Relaxed structures from a DFT study of N2H4 adsorbed on amorphous InGaZnO4 with 6.9 OH per nm²

They can include metastable forms and reference structures, such as a clean host or a free molecule. Learned potentials proposed many of the starting structures, and made any amorphous part.

A slab (Ga12H18In12N2O55Zn12), relaxed in r2SCAN+rVV10 with the first 49 atoms held:
111
Lattice="10.829 0 0 0.3179 10.7511 0 0 0 29" pbc="T T F"
H 6.159 1.301 5.038
H 9.985 6.903 5
O 6.706 1.677 5.732
H 1.831 8.44 5.737
O 10.09 6.826 5.95
H 6.772 5.285 6.134
O 8.868 9.608 6.05
O 2.513 8.651 6.381
H 3.297 10.146 6.561
Zn 3.717 7.121 6.902
Zn 6.086 3.032 7.03
O 6.423 4.947 6.963
O 2.601 5.678 7.016
In 7.698 0.346 7.124
Zn 0.766 6.134 7.088
Ga 9.493 8.29 7.071
O 3.888 10.652 7.162
O 5.386 7.717 7.442
O 4.489 2.702 8.114
O 0.259 7.92 8.051
O 1.716 3.176 8.243
Zn 1.709 9.127 8.236
Ga 4.83 9.322 8.173
O 7.258 2.042 8.269
In 2.622 1.39 8.402
H 9.552 5.044 8.396
O 10.501 5.272 8.447
O 8.415 7.617 8.45
O 6.345 10.305 8.376
In 3.377 4.463 8.578
In 6.727 6.307 8.645
O 9.246 10.389 8.787
O 0.994 0.127 8.881
O 3.435 8.629 9.243
In 5.629 1.426 9.6
O 8.09 4.944 9.619
O 4.987 5.459 9.582
Ga 10.218 0.599 9.681
O 9.913 2.411 9.734
Zn 8.079 2.971 9.749
In 10.23 7.105 9.838
In 7.68 9.351 9.783
In 0.573 3.853 9.89
O 3.678 0.929 10.12
O 2.184 5.177 10.183
Zn 4.381 7.154 10.381
O 6.287 7.765 10.385
O 6.467 2.804 10.964
Zn 2.419 8.977 10.968
O 0.567 8.505 10.877
O 6.568 0.064 10.992
O 1.56 2.378 11.116
O 10.391 5.546 11.214
Zn 5.615 4.523 11.268
Ga 8.671 4.967 11.438
O 8.763 8.311 11.448
O 9.959 0.338 11.518
Ga 2.938 1.232 11.894
O 3.298 7.311 11.907
Ga 7.119 7.521 12.061
Ga 10.275 9.333 12.073
O 8.952 3.315 12.217
O 7.171 5.695 12.235
In 2.281 5.393 12.258
O 3.106 10.112 12.307
In 10.775 2.168 12.434
In 6.483 1.233 12.637
O 4.19 4.539 12.577
O 4.451 1.737 12.953
Zn 4.125 8.624 13.119
O 6.014 8.357 13.254
O 1.631 1.302 13.427
O 0.95 4.029 13.538
O 10.81 9.588 13.813
Ga 4.785 3.369 13.902
O 1.374 6.529 13.853
O 6.688 2.845 14.023
Ga 8.463 3.307 14.022
Zn 1.895 10.265 14.148
O 7.708 10.697 14.089
H 6.04 5.578 14.2
H 1.863 7.269 14.271
O 9.779 2.042 14.435
H 3.842 6.162 14.599
O 8.408 7.853 14.579
Ga 7.039 9.084 14.621
Zn 9.196 0.262 14.715
O 9.128 4.872 14.685
O 2.919 8.661 14.709
Ga 0.25 5.298 14.786
N 5.484 5.095 14.914
In 1.504 2.487 15.099
Zn 10.332 8.395 15.242
O 3.543 3.13 15.328
N 4.409 5.921 15.407
H 3.341 8.777 15.567
H 6.096 4.942 15.716
Ga 8.601 6.359 15.656
H 3.529 3.965 15.828
H 4.802 6.797 15.754
O 1.423 0.581 15.988
O 10.424 6.662 15.983
O 6.041 8.871 16.139
O 0.947 4.192 16.21
O 9.995 10.023 16.344
H 0.627 0.323 16.475
H 5.854 9.688 16.609
O 7.314 6.113 16.885
H 6.86 6.957 17.022
H 0.488 4.253 17.052
H 9.372 9.948 17.071

A slab (Ga12H18In12N2O55Zn12), relaxed in r2SCAN+rVV10 with the first 49 atoms held:
111
Lattice="10.829 0 0 0.3179 10.7511 0 0 0 29" pbc="T T F"
H 6.159 1.301 5.038
H 9.985 6.903 5
O 6.706 1.677 5.732
H 1.831 8.44 5.737
O 10.09 6.826 5.95
H 6.772 5.285 6.134
O 8.868 9.608 6.05
O 2.513 8.651 6.381
H 3.297 10.146 6.561
Zn 3.717 7.121 6.902
Zn 6.086 3.032 7.03
O 6.423 4.947 6.963
O 2.601 5.678 7.016
In 7.698 0.346 7.124
Zn 0.766 6.134 7.088
Ga 9.493 8.29 7.071
O 3.888 10.652 7.162
O 5.386 7.717 7.442
O 4.489 2.702 8.114
O 0.259 7.92 8.051
O 1.716 3.176 8.243
Zn 1.709 9.127 8.236
Ga 4.83 9.322 8.173
O 7.258 2.042 8.269
In 2.622 1.39 8.402
H 9.552 5.044 8.396
O 10.501 5.272 8.447
O 8.415 7.617 8.45
O 6.345 10.305 8.376
In 3.377 4.463 8.578
In 6.727 6.307 8.645
O 9.246 10.389 8.787
O 0.994 0.127 8.881
O 3.435 8.629 9.243
In 5.629 1.426 9.6
O 8.09 4.944 9.619
O 4.987 5.459 9.582
Ga 10.218 0.599 9.681
O 9.913 2.411 9.734
Zn 8.079 2.971 9.749
In 10.23 7.105 9.838
In 7.68 9.351 9.783
In 0.573 3.853 9.89
O 3.678 0.929 10.12
O 2.184 5.177 10.183
Zn 4.381 7.154 10.381
O 6.287 7.765 10.385
O 6.467 2.804 10.964
Zn 2.419 8.977 10.968
O 0.572 8.489 10.886
O 6.604 0.086 10.979
O 1.535 2.345 11.093
O 10.379 5.515 11.206
Zn 5.685 4.583 11.292
O 9.968 0.335 11.525
Ga 8.674 4.923 11.49
O 8.771 8.317 11.467
Ga 2.903 1.191 11.861
O 3.313 7.324 11.904
Ga 7.113 7.536 12.058
Ga 10.293 9.33 12.082
O 7.178 5.719 12.213
O 8.868 3.256 12.306
In 2.325 5.43 12.271
O 3.074 10.097 12.317
In 10.751 2.2 12.424
In 6.596 1.327 12.579
O 4.266 4.611 12.646
O 4.463 1.637 12.87
Zn 4.138 8.612 13.137
O 6.049 8.466 13.209
O 1.646 1.328 13.422
O 1.008 4.083 13.482
Ga 4.72 3.235 13.74
O 10.842 9.594 13.829
O 1.42 6.581 13.872
O 6.576 2.983 13.983
O 7.463 0.098 14.069
Ga 8.437 3.349 14.211
Zn 1.95 10.288 14.164
H 1.937 7.282 14.323
O 9.181 5.044 14.403
O 9.875 2.093 14.455
Zn 9.299 0.286 14.641
Ga 6.98 9.274 14.589
Ga 0.257 5.363 14.728
O 2.977 8.695 14.741
O 8.348 8.066 14.769
In 1.474 2.55 15.055
O 3.601 3.201 15.262
Zn 10.331 8.477 15.329
Ga 8.572 6.406 15.506
H 3.509 8.83 15.536
H 3.623 4.017 15.774
O 1.498 0.657 15.995
O 10.376 6.704 15.953
O 5.815 9.395 15.984
O 0.823 4.197 16.191
H 5.572 10.305 16.176
H 7.297 2.385 16.348
N 7.986 3.133 16.292
O 10.038 10.163 16.383
H 0.736 0.377 16.521
H 7.535 4.014 16.576
O 7.269 5.8 16.608
H 9.591 2.085 16.782
H 10.877 4.016 16.754
H 6.662 6.495 16.879
H 9.326 10.04 17.017
N 9.125 2.913 17.145
H 8.81 2.708 18.089

A slab (Ga12H18In12N2O55Zn12), relaxed in r2SCAN+rVV10 with the first 49 atoms held:
111
Lattice="10.829 0 0 0.3179 10.7511 0 0 0 29" pbc="T T F"
H 6.159 1.301 5.038
H 9.985 6.903 5
O 6.706 1.677 5.732
H 1.831 8.44 5.737
O 10.09 6.826 5.95
H 6.772 5.285 6.134
O 8.868 9.608 6.05
O 2.513 8.651 6.381
H 3.297 10.146 6.561
Zn 3.717 7.121 6.902
Zn 6.086 3.032 7.03
O 6.423 4.947 6.963
O 2.601 5.678 7.016
In 7.698 0.346 7.124
Zn 0.766 6.134 7.088
Ga 9.493 8.29 7.071
O 3.888 10.652 7.162
O 5.386 7.717 7.442
O 4.489 2.702 8.114
O 0.259 7.92 8.051
O 1.716 3.176 8.243
Zn 1.709 9.127 8.236
Ga 4.83 9.322 8.173
O 7.258 2.042 8.269
In 2.622 1.39 8.402
H 9.552 5.044 8.396
O 10.501 5.272 8.447
O 8.415 7.617 8.45
O 6.345 10.305 8.376
In 3.377 4.463 8.578
In 6.727 6.307 8.645
O 9.246 10.389 8.787
O 0.994 0.127 8.881
O 3.435 8.629 9.243
In 5.629 1.426 9.6
O 8.09 4.944 9.619
O 4.987 5.459 9.582
Ga 10.218 0.599 9.681
O 9.913 2.411 9.734
Zn 8.079 2.971 9.749
In 10.23 7.105 9.838
In 7.68 9.351 9.783
In 0.573 3.853 9.89
O 3.678 0.929 10.12
O 2.184 5.177 10.183
Zn 4.381 7.154 10.381
O 6.287 7.765 10.385
O 6.467 2.804 10.964
Zn 2.419 8.977 10.968
O 0.566 8.511 10.872
O 6.579 0.069 10.988
O 1.542 2.354 11.101
O 10.376 5.54 11.212
Zn 5.613 4.52 11.253
Ga 8.657 4.97 11.438
O 8.763 8.31 11.448
O 9.939 0.334 11.516
Ga 2.929 1.229 11.887
O 3.315 7.313 11.92
Ga 7.117 7.524 12.066
Ga 10.277 9.327 12.077
O 8.932 3.306 12.215
O 7.153 5.695 12.233
In 2.299 5.429 12.288
O 3.076 10.115 12.313
In 10.752 2.158 12.409
O 4.141 4.418 12.49
In 6.501 1.259 12.618
O 4.46 1.676 12.945
Zn 4.105 8.629 13.145
O 6.004 8.381 13.244
O 1.603 1.324 13.428
O 0.975 4.073 13.539
O 1.169 6.675 13.719
O 10.81 9.627 13.815
Ga 4.738 3.337 13.877
O 6.652 2.888 14.03
Ga 8.433 3.33 14.017
O 7.407 0.001 14.089
H 5.491 5.697 14.132
Zn 1.897 10.29 14.147
H 1.799 7.232 14.214
O 9.78 2.091 14.454
O 8.413 7.903 14.511
O 9.119 4.909 14.623
Ga 7.042 9.132 14.581
Zn 9.219 0.291 14.716
Ga 0.215 5.36 14.734
O 2.954 8.733 14.762
N 5.105 5.136 14.891
In 1.42 2.542 15.082
N 3.82 5.708 15.214
Zn 10.332 8.408 15.223
O 3.578 2.83 15.35
H 3.86 1.94 15.595
Ga 8.542 6.39 15.571
H 3.445 8.933 15.567
H 5.766 5.207 15.675
H 3.957 6.612 15.662
H 3.386 5.084 15.889
O 1.434 0.65 16.009
O 10.357 6.678 15.984
O 6.028 8.963 16.099
O 0.989 4.301 16.175
O 10.006 10.038 16.342
H 0.655 0.359 16.506
O 7.14 6.172 16.679
H 6.065 9.728 16.679
H 6.708 7.037 16.77
H 0.534 4.387 17.017
H 9.389 9.96 17.073

A slab (Ga12H18In12N2O55Zn12), relaxed in r2SCAN+rVV10 with the first 49 atoms held:
111
Lattice="10.829 0 0 0.3179 10.7511 0 0 0 29" pbc="T T F"
H 6.159 1.301 5.038
H 9.985 6.903 5
O 6.706 1.677 5.732
H 1.831 8.44 5.737
O 10.09 6.826 5.95
H 6.772 5.285 6.134
O 8.868 9.608 6.05
O 2.513 8.651 6.381
H 3.297 10.146 6.561
Zn 3.717 7.121 6.902
Zn 6.086 3.032 7.03
O 6.423 4.947 6.963
O 2.601 5.678 7.016
In 7.698 0.346 7.124
Zn 0.766 6.134 7.088
Ga 9.493 8.29 7.071
O 3.888 10.652 7.162
O 5.386 7.717 7.442
O 4.489 2.702 8.114
O 0.259 7.92 8.051
O 1.716 3.176 8.243
Zn 1.709 9.127 8.236
Ga 4.83 9.322 8.173
O 7.258 2.042 8.269
In 2.622 1.39 8.402
H 9.552 5.044 8.396
O 10.501 5.272 8.447
O 8.415 7.617 8.45
O 6.345 10.305 8.376
In 3.377 4.463 8.578
In 6.727 6.307 8.645
O 9.246 10.389 8.787
O 0.994 0.127 8.881
O 3.435 8.629 9.243
In 5.629 1.426 9.6
O 8.09 4.944 9.619
O 4.987 5.459 9.582
Ga 10.218 0.599 9.681
O 9.913 2.411 9.734
Zn 8.079 2.971 9.749
In 10.23 7.105 9.838
In 7.68 9.351 9.783
In 0.573 3.853 9.89
O 3.678 0.929 10.12
O 2.184 5.177 10.183
Zn 4.381 7.154 10.381
O 6.287 7.765 10.385
O 6.467 2.804 10.964
Zn 2.419 8.977 10.968
O 0.565 8.506 10.876
O 6.622 0.098 10.954
O 1.539 2.353 11.115
O 10.393 5.542 11.217
Zn 5.671 4.567 11.272
Ga 8.662 4.996 11.436
O 8.773 8.324 11.425
O 9.967 0.355 11.521
Ga 2.883 1.141 11.863
O 3.278 7.286 11.902
Ga 7.121 7.578 12.091
Ga 10.273 9.347 12.065
O 8.9 3.321 12.197
O 7.163 5.739 12.222
In 2.258 5.422 12.267
In 10.752 2.195 12.448
O 3.032 10.063 12.367
In 6.537 1.257 12.586
O 4.239 4.564 12.625
O 4.446 1.597 12.874
O 5.996 8.594 13.126
Zn 4.047 8.355 13.361
O 1.637 1.371 13.455
O 0.939 4.082 13.522
Ga 4.691 3.184 13.747
O 1.26 6.6 13.821
O 10.785 9.639 13.81
H 4.781 5.858 13.864
O 6.572 2.946 14
Ga 8.373 3.347 13.993
O 7.444 0.081 14.065
Zn 1.868 10.322 14.117
H 1.744 7.311 14.288
O 9.724 2.127 14.431
O 8.354 7.907 14.362
Ga 7.048 9.217 14.51
O 9.061 4.921 14.596
N 4.708 6.567 14.602
Zn 9.247 0.329 14.737
Ga 0.158 5.35 14.747
O 2.733 8.73 14.849
H 5.651 6.778 14.917
In 1.561 2.601 15.099
O 3.606 3.295 15.249
Zn 10.277 8.427 15.203
H 3.627 4.268 15.516
Ga 8.456 6.423 15.48
N 4.032 5.943 15.725
H 3.159 8.918 15.692
O 10.265 6.699 15.942
O 1.431 0.731 16.026
H 3.286 6.57 16.011
O 6.214 9.074 16.131
O 0.911 4.298 16.185
O 9.923 10.024 16.343
H 4.709 5.898 16.486
H 6.023 9.925 16.535
H 0.663 0.512 16.569
O 7.012 6.325 16.552
H 6.757 7.239 16.765
H 0.41 4.312 17.004
H 9.234 9.939 17.007

A slab (Ga12H18In12N2O55Zn12), relaxed in r2SCAN+rVV10 with the first 49 atoms held:
111
Lattice="10.829 0 0 0.3179 10.7511 0 0 0 29" pbc="T T F"
H 6.159 1.301 5.038
H 9.985 6.903 5
O 6.706 1.677 5.732
H 1.831 8.44 5.737
O 10.09 6.826 5.95
H 6.772 5.285 6.134
O 8.868 9.608 6.05
O 2.513 8.651 6.381
H 3.297 10.146 6.561
Zn 3.717 7.121 6.902
Zn 6.086 3.032 7.03
O 6.423 4.947 6.963
O 2.601 5.678 7.016
In 7.698 0.346 7.124
Zn 0.766 6.134 7.088
Ga 9.493 8.29 7.071
O 3.888 10.652 7.162
O 5.386 7.717 7.442
O 4.489 2.702 8.114
O 0.259 7.92 8.051
O 1.716 3.176 8.243
Zn 1.709 9.127 8.236
Ga 4.83 9.322 8.173
O 7.258 2.042 8.269
In 2.622 1.39 8.402
H 9.552 5.044 8.396
O 10.501 5.272 8.447
O 8.415 7.617 8.45
O 6.345 10.305 8.376
In 3.377 4.463 8.578
In 6.727 6.307 8.645
O 9.246 10.389 8.787
O 0.994 0.127 8.881
O 3.435 8.629 9.243
In 5.629 1.426 9.6
O 8.09 4.944 9.619
O 4.987 5.459 9.582
Ga 10.218 0.599 9.681
O 9.913 2.411 9.734
Zn 8.079 2.971 9.749
In 10.23 7.105 9.838
In 7.68 9.351 9.783
In 0.573 3.853 9.89
O 3.678 0.929 10.12
O 2.184 5.177 10.183
Zn 4.381 7.154 10.381
O 6.287 7.765 10.385
O 6.467 2.804 10.964
Zn 2.419 8.977 10.968
O 0.563 8.509 10.878
O 6.576 0.071 10.976
O 1.537 2.365 11.132
O 10.402 5.537 11.207
Zn 5.678 4.578 11.29
Ga 8.68 4.983 11.432
O 8.763 8.328 11.441
O 9.964 0.35 11.522
Ga 2.89 1.192 11.863
O 3.302 7.313 11.9
Ga 7.118 7.549 12.094
Ga 10.279 9.344 12.079
O 8.919 3.31 12.193
O 7.186 5.719 12.219
In 2.295 5.425 12.264
O 3.047 10.115 12.317
In 10.762 2.173 12.474
In 6.529 1.257 12.599
O 4.268 4.625 12.659
O 4.443 1.651 12.882
Zn 4.079 8.634 13.142
O 5.981 8.448 13.233
O 1.65 1.338 13.477
O 0.981 4.053 13.537
O 1.26 6.59 13.749
Ga 4.722 3.242 13.759
O 10.796 9.645 13.822
O 6.594 2.945 14.005
Ga 8.394 3.346 13.99
O 7.389 0.026 14.076
H 1.774 7.35 14.123
Zn 1.884 10.313 14.235
O 9.704 2.089 14.425
O 8.393 7.885 14.393
O 9.118 4.906 14.584
O 2.793 8.634 14.633
Ga 7.056 9.145 14.573
Zn 9.2 0.3 14.738
Ga 0.219 5.347 14.74
H 4.281 6.251 14.719
In 1.614 2.599 15.103
Zn 10.307 8.418 15.21
O 3.657 3.291 15.287
Ga 8.518 6.391 15.489
H 3.078 8.239 15.492
H 3.718 4.231 15.622
N 4.369 5.932 15.682
H 5.372 5.796 15.856
O 10.329 6.686 15.936
O 1.445 0.716 16.034
O 0.96 4.289 16.19
O 6.309 9.004 16.238
O 9.917 10.013 16.345
N 3.91 7.006 16.533
H 0.676 0.506 16.578
O 7.146 6.222 16.638
H 5.976 9.841 16.573
H 4.705 7.589 16.795
H 6.869 7.125 16.86
H 0.453 4.314 17.006
H 9.229 9.908 17.008
H 3.52 6.588 17.367
